Relaxed structures: F-43m ErAuSn(110) on F-43m GaAs(110)

3 cells of ErAuSn(110) on 4 of GaAs(110), with [1-1-2] along [1-10]; the film is strained by −1.4% and −1.4% in the plane and +1.3% along its normal. The learned potential PET-MAD placed the film on the substrate, for up to three pairs of terminations. DFT then relaxed up to 6 Å on each side of the interface, with the rest of the substrate held and the rest of the film rigid, and the same atoms of each slab alone.

The interface (48 As, 30 Au, 30 Er, 48 Ga and 30 Sn atoms), relaxed in r2SCAN+rVV10:
186
Lattice="7.9899 0 0 0 11.2994 0 0 0 60.48" pbc="T T F"
As 3.987 1.229 7.134
As 7.982 1.229 7.134
As 3.987 6.878 7.134
As 7.982 6.878 7.134
Ga 1.99 2.421 7.803
Ga 5.985 2.421 7.803
Ga 1.99 8.071 7.803
Ga 5.985 8.071 7.803
Ga 3.994 0.015 9.287
Ga 7.989 0.015 9.287
Ga 3.994 5.665 9.287
Ga 7.989 5.665 9.287
As 1.995 4.246 9.387
As 5.99 4.246 9.387
As 1.995 9.896 9.387
As 5.99 9.896 9.387
As 3.994 1.387 11.353
As 7.989 1.387 11.353
Ga 1.997 2.811 11.385
Ga 5.992 2.811 11.385
As 3.994 7.037 11.353
As 7.989 7.037 11.353
Ga 1.997 8.46 11.385
Ga 5.992 8.46 11.385
Ga 0 0 13.366
Ga 3.995 0 13.366
As 1.998 4.237 13.366
As 5.992 4.237 13.366
Ga 0 5.65 13.366
Ga 3.995 5.65 13.366
As 1.998 9.887 13.366
As 5.992 9.887 13.366
As 0 1.412 15.364
As 3.995 1.412 15.364
Ga 1.998 2.825 15.364
Ga 5.992 2.825 15.364
As 0 7.062 15.364
As 3.995 7.062 15.364
Ga 1.998 8.475 15.364
Ga 5.992 8.475 15.364
Ga 0 0 17.361
Ga 3.995 0 17.361
As 1.998 4.237 17.361
As 5.992 4.237 17.361
Ga 0 5.65 17.361
Ga 3.995 5.65 17.361
As 1.998 9.887 17.361
As 5.992 9.887 17.361
As 0 1.412 19.359
As 3.995 1.412 19.359
Ga 1.998 2.825 19.359
Ga 5.992 2.825 19.359
As 0 7.062 19.359
As 3.995 7.062 19.359
Ga 1.998 8.475 19.359
Ga 5.992 8.475 19.359
Ga 0 0 21.356
Ga 3.995 0 21.356
As 1.998 4.237 21.356
As 5.992 4.237 21.356
Ga 0 5.65 21.356
Ga 3.995 5.65 21.356
As 1.998 9.887 21.356
As 5.992 9.887 21.356
As 0 1.412 23.354
As 3.995 1.412 23.354
Ga 1.998 2.825 23.354
Ga 5.992 2.825 23.354
As 0 7.062 23.354
As 3.995 7.062 23.354
Ga 1.998 8.475 23.354
Ga 5.992 8.475 23.354
As 2.012 4.293 25.339
As 6.03 4.303 25.291
Ga 0.002 11.259 25.344
Ga 3.976 11.288 25.334
Ga 0.029 5.712 25.367
Ga 4.021 5.697 25.402
As 2.009 9.857 25.366
As 5.965 9.875 25.389
As 3.98 1.529 27.235
Ga 6.066 2.793 27.162
As 0.031 1.367 27.333
Ga 1.918 2.911 27.33
As 0.03 7.199 27.336
Ga 2.117 8.504 27.42
As 4.035 7 27.507
Ga 5.99 8.53 27.464
Ga 7.805 5.59 29.097
As 5.942 4.073 29.237
Ga 4.185 0.548 29.411
Ga 3.808 5.326 29.366
As 2.265 9.96 29.37
Ga 0.246 0.111 29.478
As 1.647 4.057 29.495
As 6.164 9.959 29.491
Er 6.903 2.646 31.532
Er 1.754 6.347 31.538
Sn 6.983 8.391 31.619
Au 4.172 1.743 31.693
Au 6.944 5.635 31.719
Er 4.221 10.197 31.685
Sn 1.498 0.799 31.84
Au 1.571 9.204 31.808
Sn 4.347 4.588 31.934
Sn 5.503 0.87 34.043
Sn 0.223 4.633 34.025
Au 0.15 1.835 34.07
Er 2.856 2.72 34.06
Au 2.863 5.577 34.092
Er 5.566 6.512 34.076
Sn 2.877 8.361 34.08
Au 5.538 9.332 34.057
Er 0.213 10.264 34.088
Sn 1.523 0.87 36.425
Au 4.189 1.809 36.427
Er 6.873 2.736 36.426
Sn 4.187 4.637 36.425
Au 6.852 5.576 36.427
Er 1.546 6.503 36.426
Sn 6.85 8.403 36.425
Au 1.526 9.342 36.427
Er 4.21 10.269 36.426
Sn 5.518 0.87 38.795
Au 0.194 1.809 38.797
Er 2.878 2.736 38.796
Sn 0.192 4.637 38.795
Au 2.857 5.576 38.797
Er 5.541 6.503 38.796
Sn 2.855 8.403 38.795
Au 5.521 9.342 38.797
Er 0.215 10.269 38.796
Sn 1.523 0.87 41.166
Au 4.189 1.809 41.168
Er 6.873 2.736 41.167
Sn 4.187 4.637 41.166
Au 6.852 5.576 41.168
Er 1.546 6.503 41.167
Sn 6.85 8.403 41.166
Au 1.526 9.342 41.168
Er 4.21 10.269 41.167
Sn 5.518 0.87 43.536
Au 0.194 1.809 43.538
Er 2.878 2.736 43.537
Sn 0.192 4.637 43.536
Au 2.857 5.576 43.538
Er 5.541 6.503 43.537
Sn 2.855 8.403 43.536
Au 5.521 9.342 43.538
Er 0.215 10.269 43.537
Sn 1.523 0.87 45.906
Au 4.189 1.809 45.908
Er 6.873 2.736 45.907
Sn 4.187 4.637 45.906
Au 6.852 5.576 45.908
Er 1.546 6.503 45.907
Sn 6.85 8.403 45.906
Au 1.526 9.342 45.908
Er 4.21 10.269 45.907
Sn 5.518 0.87 48.277
Au 0.194 1.809 48.279
Er 2.878 2.736 48.278
Sn 0.192 4.637 48.277
Au 2.857 5.576 48.279
Er 5.541 6.503 48.278
Sn 2.855 8.403 48.277
Au 5.521 9.342 48.279
Er 0.215 10.269 48.278
Sn 1.549 0.851 50.685
Au 4.212 1.793 50.676
Er 6.901 2.716 50.711
Sn 4.213 4.617 50.685
Au 6.875 5.559 50.676
Er 1.574 6.482 50.711
Sn 6.876 8.384 50.685
Au 1.548 9.326 50.676
Er 4.238 10.249 50.711
Au 0.088 1.875 53.094
Er 2.892 2.72 53.069
Au 2.751 5.641 53.094
Er 5.555 6.487 53.069
Au 5.415 9.407 53.094
Er 0.228 10.253 53.069
Sn 5.468 0.898 53.271
Sn 0.141 4.664 53.271
Sn 2.804 8.431 53.271

The strained slab of F-43m ErAuSn(110) alone (30 Au, 30 Er and 30 Sn atoms), relaxed in r2SCAN+rVV10:
90
Lattice="7.9899 0 0 0 11.2994 0 0 0 35.84" pbc="T T F"
Sn 1.485 1.093 7.051
Sn 4.148 4.86 7.051
Sn 6.812 8.626 7.051
Er 6.889 2.923 7.305
Er 1.563 6.689 7.305
Er 4.226 10.456 7.305
Au 4.149 2.033 7.357
Au 6.812 5.799 7.357
Au 1.485 9.566 7.357
Sn 5.58 1.028 9.617
Au 0.236 1.986 9.628
Er 2.927 2.906 9.625
Sn 0.254 4.794 9.617
Au 2.899 5.752 9.628
Er 5.59 6.672 9.625
Sn 2.917 8.561 9.617
Au 5.563 9.518 9.628
Er 0.263 10.439 9.625
Sn 1.574 1.04 11.993
Au 4.239 1.979 11.995
Er 6.923 2.906 11.995
Sn 4.237 4.807 11.993
Au 6.903 5.746 11.995
Er 1.597 6.673 11.995
Sn 6.9 8.573 11.993
Au 1.576 9.512 11.995
Er 4.26 10.439 11.995
Sn 5.569 1.04 14.364
Au 0.244 1.979 14.366
Er 2.928 2.906 14.365
Sn 0.242 4.807 14.364
Au 2.908 5.746 14.366
Er 5.592 6.673 14.365
Sn 2.905 8.573 14.364
Au 5.571 9.512 14.366
Er 0.265 10.439 14.365
Sn 1.574 1.04 16.734
Au 4.239 1.979 16.736
Er 6.923 2.906 16.735
Sn 4.237 4.807 16.734
Au 6.903 5.746 16.736
Er 1.597 6.673 16.735
Sn 6.9 8.573 16.734
Au 1.576 9.512 16.736
Er 4.26 10.439 16.735
Sn 5.569 1.04 19.104
Au 0.244 1.979 19.107
Er 2.928 2.906 19.106
Sn 0.242 4.807 19.104
Au 2.908 5.746 19.107
Er 5.592 6.673 19.106
Sn 2.905 8.573 19.104
Au 5.571 9.512 19.107
Er 0.265 10.439 19.106
Sn 1.574 1.04 21.475
Au 4.239 1.979 21.477
Er 6.923 2.906 21.476
Sn 4.237 4.807 21.475
Au 6.903 5.746 21.477
Er 1.597 6.673 21.476
Sn 6.9 8.573 21.475
Au 1.576 9.512 21.477
Er 4.26 10.439 21.476
Sn 5.569 1.04 23.845
Au 0.244 1.979 23.847
Er 2.928 2.906 23.846
Sn 0.242 4.807 23.845
Au 2.908 5.746 23.847
Er 5.592 6.673 23.846
Sn 2.905 8.573 23.845
Au 5.571 9.512 23.847
Er 0.265 10.439 23.846
Au 4.262 1.963 26.245
Au 6.925 5.729 26.245
Au 1.599 9.496 26.245
Sn 1.6 1.021 26.254
Er 6.951 2.886 26.279
Sn 4.263 4.787 26.254
Er 1.625 6.652 26.279
Sn 6.926 8.554 26.254
Er 4.288 10.419 26.279
Er 2.942 2.89 28.637
Er 5.605 6.657 28.637
Er 0.279 10.423 28.637
Au 0.138 2.045 28.663
Au 2.801 5.811 28.663
Au 5.465 9.578 28.663
Sn 5.518 1.068 28.839
Sn 0.191 4.834 28.839
Sn 2.855 8.601 28.839
